Relaxed structures from a DFT study of gaseous SiMe3; name: trimethylsilyl radical

They can include metastable forms and fragments. An ion may have rearranged or come apart. Learned potentials proposed many of the starting structures.

The cation of SiMe3 (3 C, 9 H and 1 Si atoms, charge +1, singlet), relaxed in ωB97X-D3(BJ):
13
pbc="F F F"
Si 0.001 0.001 0
C 0.057 0.042 1.82
H -0.861 -0.34 2.289
H 0.916 -0.566 2.161
H 0.254 1.072 2.167
C 1.364 0.718 -0.971
H 2.183 1.104 -0.349
H 0.965 1.538 -1.596
H 1.756 -0.039 -1.674
C -1.42 -0.758 -0.849
H -1.544 -1.799 -0.498
H -2.344 -0.225 -0.556
H -1.326 -0.748 -1.943

The anion of SiMe3 (3 C, 9 H and 1 Si atoms, charge -1, singlet), relaxed in ωB97X-D3(BJ):
13
pbc="F F F"
Si -0.772 0.502 -0.454
C 0.931 0.307 -1.378
H 1.367 1.294 -1.616
H 0.801 -0.23 -2.336
H 1.67 -0.255 -0.769
C -0.067 1.144 1.243
H 0.315 2.177 1.147
H 0.762 0.506 1.615
H -0.856 1.162 2.017
C -0.998 -1.364 0.056
H -0.085 -1.775 0.535
H -1.23 -1.989 -0.826
H -1.837 -1.481 0.766
